Relaxed structures from a DFT study of an ordered alloy with As on 1 of 16 Si sites in Si (Fd-3m); neutral Si15As cell of symmetry F-43m, in tension along [111]

They can include metastable forms, forms that only their symmetry keeps from distorting, and reference structures, such as a clean host or a free molecule. Many lattices were held, and may come from another functional.

The crystal with its guest (Si15As), relaxed in r2SCAN with its tensile strain held at 1% and its other strains free:
{"group": "R3m", "cell": {"a": 7.682, "c": 19.049}, "sites": [["As", "3a", 0, 0, 0.0007], ["Si", "3a", 0, 0, 0.1295], ["Si", "3a", 0, 0, 0.5001], ["Si", "3a", 0, 0, 0.6242], ["Si", "9b", 0.0009, 0.5004, 0.1247], ["Si", "9b", 0.0024, 0.5012, 0.4998], ["Si", "9b", 0.1678, 0.3355, 0.334], ["Si", "9b", 0.1721, 0.3443, 0.9566]]}

The crystal with its guest (Si15As), relaxed in r2SCAN with its tensile strain held at 2.5% and its other strains free:
{"group": "R3m", "cell": {"a": 7.656, "c": 19.332}, "sites": [["As", "3a", 0, 0, 0.0016], ["Si", "3a", 0, 0, 0.1298], ["Si", "3a", 0, 0, 0.5004], ["Si", "3a", 0, 0, 0.6236], ["Si", "9b", 0.0008, 0.5004, 0.1242], ["Si", "9b", 0.0028, 0.5014, 0.5004], ["Si", "9b", 0.1678, 0.3355, 0.3342], ["Si", "9b", 0.1718, 0.3435, 0.9561]]}

The crystal with its guest (Si15As), relaxed in r2SCAN with its tensile strain held at 5% and its other strains free:
{"group": "R3m", "cell": {"a": 7.622, "c": 19.804}, "sites": [["As", "3a", 0, 0, 0.9976], ["Si", "3a", 0, 0, 0.3771], ["Si", "3a", 0, 0, 0.4993], ["Si", "3a", 0, 0, 0.8698], ["Si", "9b", 0.0023, 0.5012, 0.9989], ["Si", "9b", 0.009, 0.5045, 0.3778], ["Si", "9b", 0.1671, 0.3341, 0.2098], ["Si", "9b", 0.1683, 0.3366, 0.8323]]}

The crystal with its guest (Si15As), relaxed in r2SCAN with its tensile strain held at 7.5% and its other strains free:
{"group": "R3m", "cell": {"a": 7.597, "c": 20.275}, "sites": [["As", "3a", 0, 0, 0.0025], ["Si", "3a", 0, 0, 0.1305], ["Si", "3a", 0, 0, 0.5009], ["Si", "3a", 0, 0, 0.6225], ["Si", "9b", 0.0007, 0.5004, 0.1233], ["Si", "9b", 0.0034, 0.5017, 0.5015], ["Si", "9b", 0.1678, 0.3357, 0.3346], ["Si", "9b", 0.1706, 0.3412, 0.955]]}

The crystal with its guest (Si15As), relaxed in r2SCAN with its tensile strain held at 10% and its other strains free:
{"group": "R3m", "cell": {"a": 7.577, "c": 20.747}, "sites": [["As", "3a", 0, 0, 0.003], ["Si", "3a", 0, 0, 0.132], ["Si", "3a", 0, 0, 0.5007], ["Si", "3a", 0, 0, 0.6221], ["Si", "9b", 0.0007, 0.5003, 0.123], ["Si", "9b", 0.0041, 0.5021, 0.502], ["Si", "9b", 0.1679, 0.3357, 0.3343], ["Si", "9b", 0.1698, 0.3395, 0.9547]]}

The crystal with its guest (Si15As), relaxed in r2SCAN with its tensile strain held at 12.5% and its other strains free:
{"group": "R3m", "cell": {"a": 7.564, "c": 21.218}, "sites": [["As", "3a", 0, 0, 0.9979], ["Si", "3a", 0, 0, 0.3778], ["Si", "3a", 0, 0, 0.4993], ["Si", "3a", 0, 0, 0.8668], ["Si", "9b", 0.0018, 0.5009, 0.9993], ["Si", "9b", 0.0051, 0.5025, 0.3789], ["Si", "9b", 0.1669, 0.3337, 0.2101], ["Si", "9b", 0.1687, 0.3375, 0.8311]]}

The crystal with its guest (Si15As), relaxed in r2SCAN with its tensile strain held at 15% and its other strains free:
{"group": "R3m", "cell": {"a": 7.553, "c": 21.69}, "sites": [["As", "3a", 0, 0, 0.0007], ["Si", "3a", 0, 0, 0.1349], ["Si", "3a", 0, 0, 0.5006], ["Si", "3a", 0, 0, 0.6226], ["Si", "9b", 0.0005, 0.5003, 0.1238], ["Si", "9b", 0.0046, 0.5023, 0.5023], ["Si", "9b", 0.1674, 0.3348, 0.3335], ["Si", "9b", 0.1688, 0.3376, 0.9541]]}

The crystal with its guest (Si15As), relaxed in r2SCAN with its tensile strain held at 20% and its other strains free:
{"group": "R3m", "cell": {"a": 7.546, "c": 22.633}, "sites": [["As", "3a", 0, 0, 0.0024], ["Si", "3a", 0, 0, 0.3774], ["Si", "3a", 0, 0, 0.4996], ["Si", "3a", 0, 0, 0.8609], ["Si", "9b", 0.0012, 0.5006, 0.0023], ["Si", "9b", 0.0035, 0.5018, 0.3797], ["Si", "9b", 0.167, 0.3341, 0.2075], ["Si", "9b", 0.1696, 0.3392, 0.8304]]}

The crystal with its guest (Si15As), relaxed in r2SCAN with its tensile strain held at 22.5% and its other strains free:
{"group": "R3m", "cell": {"a": 7.552, "c": 23.104}, "sites": [["As", "3a", 0, 0, 0.9951], ["Si", "3a", 0, 0, 0.1438], ["Si", "3a", 0, 0, 0.5017], ["Si", "3a", 0, 0, 0.6211], ["Si", "9b", 0.001, 0.5005, 0.1286], ["Si", "9b", 0.0072, 0.5036, 0.5044], ["Si", "9b", 0.1672, 0.3343, 0.3277], ["Si", "9b", 0.168, 0.336, 0.952]]}

The crystal with its guest (Si15As), relaxed in r2SCAN with its tensile strain held at 17.5% and its other strains free:
{"group": "R3m", "cell": {"a": 7.549, "c": 22.161}, "sites": [["As", "3a", 0, 0, 0.0008], ["Si", "3a", 0, 0, 0.3774], ["Si", "3a", 0, 0, 0.4995], ["Si", "3a", 0, 0, 0.8633], ["Si", "9b", 0.0012, 0.5006, 0.001], ["Si", "9b", 0.0037, 0.5018, 0.3794], ["Si", "9b", 0.1669, 0.3338, 0.2086], ["Si", "9b", 0.1691, 0.3383, 0.8307]]}

The crystal with its guest (Si15As), relaxed in PBEsol with its tensile strain held at 1% and its other strains free:
{"group": "R3m", "cell": {"a": 7.673, "c": 19.03}, "sites": [["As", "3a", 0, 0, 0.0007], ["Si", "3a", 0, 0, 0.1293], ["Si", "3a", 0, 0, 0.5002], ["Si", "3a", 0, 0, 0.6241], ["Si", "9b", 0.001, 0.5005, 0.1247], ["Si", "9b", 0.0027, 0.5014, 0.4998], ["Si", "9b", 0.1679, 0.3359, 0.3342], ["Si", "9b", 0.1721, 0.3443, 0.9566]]}

The crystal with its guest (Si15As), relaxed in PBEsol with its tensile strain held at 2.5% and its other strains free:
{"group": "R3m", "cell": {"a": 7.645, "c": 19.313}, "sites": [["As", "3a", 0, 0, 0.0016], ["Si", "3a", 0, 0, 0.1295], ["Si", "3a", 0, 0, 0.5004], ["Si", "3a", 0, 0, 0.6235], ["Si", "9b", 0.001, 0.5005, 0.1241], ["Si", "9b", 0.0032, 0.5016, 0.5003], ["Si", "9b", 0.1679, 0.3359, 0.3344], ["Si", "9b", 0.1718, 0.3436, 0.9561]]}

The crystal with its guest (Si15As), relaxed in PBEsol with its tensile strain held at 5% and its other strains free:
{"group": "R3m", "cell": {"a": 7.606, "c": 19.784}, "sites": [["As", "3a", 0, 0, 0.9974], ["Si", "3a", 0, 0, 0.3773], ["Si", "3a", 0, 0, 0.4992], ["Si", "3a", 0, 0, 0.8702], ["Si", "9b", 0.0026, 0.5013, 0.9986], ["Si", "9b", 0.0093, 0.5046, 0.3779], ["Si", "9b", 0.1671, 0.3342, 0.2099], ["Si", "9b", 0.1685, 0.337, 0.8322]]}

The crystal with its guest (Si15As), relaxed in PBEsol with its tensile strain held at 7.5% and its other strains free:
{"group": "R3m", "cell": {"a": 7.576, "c": 20.255}, "sites": [["As", "3a", 0, 0, 0.9971], ["Si", "3a", 0, 0, 0.3778], ["Si", "3a", 0, 0, 0.4989], ["Si", "3a", 0, 0, 0.8701], ["Si", "9b", 0.0027, 0.5014, 0.9984], ["Si", "9b", 0.0084, 0.5042, 0.3784], ["Si", "9b", 0.1671, 0.3342, 0.2103], ["Si", "9b", 0.1686, 0.3372, 0.8317]]}

The crystal with its guest (Si15As), relaxed in PBEsol with its tensile strain held at 10% and its other strains free:
{"group": "R3m", "cell": {"a": 7.555, "c": 20.726}, "sites": [["As", "3a", 0, 0, 0.9966], ["Si", "3a", 0, 0, 0.3782], ["Si", "3a", 0, 0, 0.499], ["Si", "3a", 0, 0, 0.8691], ["Si", "9b", 0.0028, 0.5014, 0.9985], ["Si", "9b", 0.007, 0.5035, 0.3787], ["Si", "9b", 0.1671, 0.3341, 0.2106], ["Si", "9b", 0.1689, 0.3378, 0.8313]]}

The crystal with its guest (Si15As), relaxed in PBEsol with its tensile strain held at 12.5% and its other strains free:
{"group": "R3m", "cell": {"a": 7.537, "c": 21.197}, "sites": [["As", "3a", 0, 0, 0.0029], ["Si", "3a", 0, 0, 0.1322], ["Si", "3a", 0, 0, 0.5011], ["Si", "3a", 0, 0, 0.6219], ["Si", "9b", 0.0007, 0.5003, 0.1227], ["Si", "9b", 0.0049, 0.5025, 0.5024], ["Si", "9b", 0.1678, 0.3355, 0.3345], ["Si", "9b", 0.1695, 0.3391, 0.9544]]}

The crystal with its guest (Si15As), relaxed in PBEsol with its tensile strain held at 15% and its other strains free:
{"group": "R3m", "cell": {"a": 7.524, "c": 21.668}, "sites": [["As", "3a", 0, 0, 0.002], ["Si", "3a", 0, 0, 0.1338], ["Si", "3a", 0, 0, 0.501], ["Si", "3a", 0, 0, 0.6221], ["Si", "9b", 0.0007, 0.5004, 0.123], ["Si", "9b", 0.0056, 0.5028, 0.5026], ["Si", "9b", 0.1676, 0.3352, 0.334], ["Si", "9b", 0.169, 0.338, 0.9541]]}

The crystal with its guest (Si15As), relaxed in PBEsol with its tensile strain held at 22.5% and its other strains free:
{"group": "R3m", "cell": {"a": 7.506, "c": 23.081}, "sites": [["As", "3a", 0, 0, 0.9963], ["Si", "3a", 0, 0, 0.1427], ["Si", "3a", 0, 0, 0.5022], ["Si", "3a", 0, 0, 0.6206], ["Si", "9b", 0.0007, 0.5003, 0.127], ["Si", "9b", 0.0087, 0.5043, 0.5049], ["Si", "9b", 0.1673, 0.3345, 0.3288], ["Si", "9b", 0.1682, 0.3364, 0.9519]]}

The crystal with its guest (Si15As), relaxed in PBEsol with its tensile strain held at 21.25% and its other strains free:
{"group": "R3m", "cell": {"a": 7.512, "c": 22.846}, "sites": [["As", "3a", 0, 0, 0.998], ["Si", "3a", 0, 0, 0.1392], ["Si", "3a", 0, 0, 0.5006], ["Si", "3a", 0, 0, 0.6225], ["Si", "9b", 0.0011, 0.5006, 0.1251], ["Si", "9b", 0.0077, 0.5039, 0.5031], ["Si", "9b", 0.1672, 0.3344, 0.3314], ["Si", "9b", 0.1685, 0.337, 0.9536]]}

The crystal with its guest (Si15As), relaxed in PBEsol with its tensile strain held at 20% and its other strains free:
{"group": "R3m", "cell": {"a": 7.514, "c": 22.61}, "sites": [["As", "3a", 0, 0, 0.9988], ["Si", "3a", 0, 0, 0.1381], ["Si", "3a", 0, 0, 0.5012], ["Si", "3a", 0, 0, 0.6221], ["Si", "9b", 0.0009, 0.5004, 0.125], ["Si", "9b", 0.0068, 0.5034, 0.5033], ["Si", "9b", 0.1673, 0.3345, 0.3316], ["Si", "9b", 0.1685, 0.337, 0.9533]]}

The crystal with its guest (Si15As), relaxed in PBEsol with its tensile strain held at 17.5% and its other strains free:
{"group": "R3m", "cell": {"a": 7.517, "c": 22.139}, "sites": [["As", "3a", 0, 0, 0.0006], ["Si", "3a", 0, 0, 0.136], ["Si", "3a", 0, 0, 0.501], ["Si", "3a", 0, 0, 0.6221], ["Si", "9b", 0.0008, 0.5004, 0.1238], ["Si", "9b", 0.0062, 0.5031, 0.5029], ["Si", "9b", 0.1674, 0.3348, 0.333], ["Si", "9b", 0.1686, 0.3373, 0.9538]]}

The crystal with its guest (Si15As), relaxed in RPBE with its tensile strain held at 1% and its other strains free:
{"group": "R3m", "cell": {"a": 7.768, "c": 19.263}, "sites": [["As", "3a", 0, 0, 0.0007], ["Si", "3a", 0, 0, 0.1298], ["Si", "3a", 0, 0, 0.5002], ["Si", "3a", 0, 0, 0.6242], ["Si", "9b", 0.0009, 0.5005, 0.1247], ["Si", "9b", 0.0023, 0.5011, 0.4999], ["Si", "9b", 0.1677, 0.3354, 0.334], ["Si", "9b", 0.1726, 0.3452, 0.9565]]}

The crystal with its guest (Si15As), relaxed in RPBE with its tensile strain held at 2.5% and its other strains free:
{"group": "R3m", "cell": {"a": 7.744, "c": 19.549}, "sites": [["As", "3a", 0, 0, 0.0015], ["Si", "3a", 0, 0, 0.1301], ["Si", "3a", 0, 0, 0.5004], ["Si", "3a", 0, 0, 0.6237], ["Si", "9b", 0.0008, 0.5004, 0.1242], ["Si", "9b", 0.0026, 0.5013, 0.5004], ["Si", "9b", 0.1677, 0.3354, 0.3341], ["Si", "9b", 0.1722, 0.3443, 0.956]]}

The crystal with its guest (Si15As), relaxed in RPBE with its tensile strain held at 5% and its other strains free:
{"group": "R3m", "cell": {"a": 7.712, "c": 20.026}, "sites": [["As", "3a", 0, 0, 0.0024], ["Si", "3a", 0, 0, 0.1307], ["Si", "3a", 0, 0, 0.5006], ["Si", "3a", 0, 0, 0.623], ["Si", "9b", 0.0008, 0.5004, 0.1236], ["Si", "9b", 0.0031, 0.5015, 0.5011], ["Si", "9b", 0.1677, 0.3354, 0.3343], ["Si", "9b", 0.1715, 0.3431, 0.9554]]}

The crystal with its guest (Si15As), relaxed in RPBE with its tensile strain held at 7.5% and its other strains free:
{"group": "R3m", "cell": {"a": 7.689, "c": 20.503}, "sites": [["As", "3a", 0, 0, 0.0025], ["Si", "3a", 0, 0, 0.1311], ["Si", "3a", 0, 0, 0.5008], ["Si", "3a", 0, 0, 0.6226], ["Si", "9b", 0.0007, 0.5004, 0.1234], ["Si", "9b", 0.0032, 0.5016, 0.5016], ["Si", "9b", 0.1678, 0.3355, 0.3344], ["Si", "9b", 0.1709, 0.3418, 0.9549]]}

The crystal with its guest (Si15As), relaxed in RPBE with its tensile strain held at 10% and its other strains free:
{"group": "R3m", "cell": {"a": 7.672, "c": 20.98}, "sites": [["As", "3a", 0, 0, 0.0027], ["Si", "3a", 0, 0, 0.1324], ["Si", "3a", 0, 0, 0.5006], ["Si", "3a", 0, 0, 0.6222], ["Si", "9b", 0.0006, 0.5003, 0.1233], ["Si", "9b", 0.0037, 0.5019, 0.502], ["Si", "9b", 0.1677, 0.3354, 0.3342], ["Si", "9b", 0.17, 0.34, 0.9546]]}

The crystal with its guest (Si15As), relaxed in RPBE with its tensile strain held at 12.5% and its other strains free:
{"group": "R3m", "cell": {"a": 7.659, "c": 21.456}, "sites": [["As", "3a", 0, 0, 0.0017], ["Si", "3a", 0, 0, 0.1335], ["Si", "3a", 0, 0, 0.5008], ["Si", "3a", 0, 0, 0.6225], ["Si", "9b", 0.0005, 0.5003, 0.1236], ["Si", "9b", 0.0039, 0.502, 0.5022], ["Si", "9b", 0.1675, 0.335, 0.3337], ["Si", "9b", 0.1695, 0.3391, 0.9544]]}

The crystal with its guest (Si15As), relaxed in RPBE with its tensile strain held at 15% and its other strains free:
{"group": "R3m", "cell": {"a": 7.65, "c": 21.933}, "sites": [["As", "3a", 0, 0, 0.0005], ["Si", "3a", 0, 0, 0.1349], ["Si", "3a", 0, 0, 0.5007], ["Si", "3a", 0, 0, 0.6227], ["Si", "9b", 0.0006, 0.5003, 0.1242], ["Si", "9b", 0.0043, 0.5022, 0.5024], ["Si", "9b", 0.1673, 0.3347, 0.3331], ["Si", "9b", 0.1691, 0.3382, 0.9541]]}

The crystal with its guest (Si15As), relaxed in RPBE with its tensile strain held at 20% and its other strains free:
{"group": "R3m", "cell": {"a": 7.644, "c": 22.887}, "sites": [["As", "3a", 0, 0, 0.9976], ["Si", "3a", 0, 0, 0.1386], ["Si", "3a", 0, 0, 0.5005], ["Si", "3a", 0, 0, 0.623], ["Si", "9b", 0.0012, 0.5006, 0.1261], ["Si", "9b", 0.0056, 0.5028, 0.5026], ["Si", "9b", 0.1674, 0.3347, 0.3309], ["Si", "9b", 0.169, 0.338, 0.9538]]}

The crystal with its guest (Si15As), relaxed in RPBE with its tensile strain held at 22.5% and its other strains free:
{"group": "R3m", "cell": {"a": 7.653, "c": 23.364}, "sites": [["As", "3a", 0, 0, 0.9934], ["Si", "3a", 0, 0, 0.1469], ["Si", "3a", 0, 0, 0.5027], ["Si", "3a", 0, 0, 0.6201], ["Si", "9b", 0.0015, 0.5007, 0.1301], ["Si", "9b", 0.0084, 0.5042, 0.5053], ["Si", "9b", 0.1672, 0.3343, 0.3258], ["Si", "9b", 0.1684, 0.3368, 0.951]]}

The crystal with its guest (Si15As), relaxed in RPBE with its tensile strain held at 17.5% and its other strains free:
{"group": "R3m", "cell": {"a": 7.645, "c": 22.41}, "sites": [["As", "3a", 0, 0, 0.9991], ["Si", "3a", 0, 0, 0.1365], ["Si", "3a", 0, 0, 0.5007], ["Si", "3a", 0, 0, 0.6227], ["Si", "9b", 0.0007, 0.5004, 0.1252], ["Si", "9b", 0.0047, 0.5023, 0.5026], ["Si", "9b", 0.1673, 0.3346, 0.332], ["Si", "9b", 0.169, 0.3379, 0.9538]]}
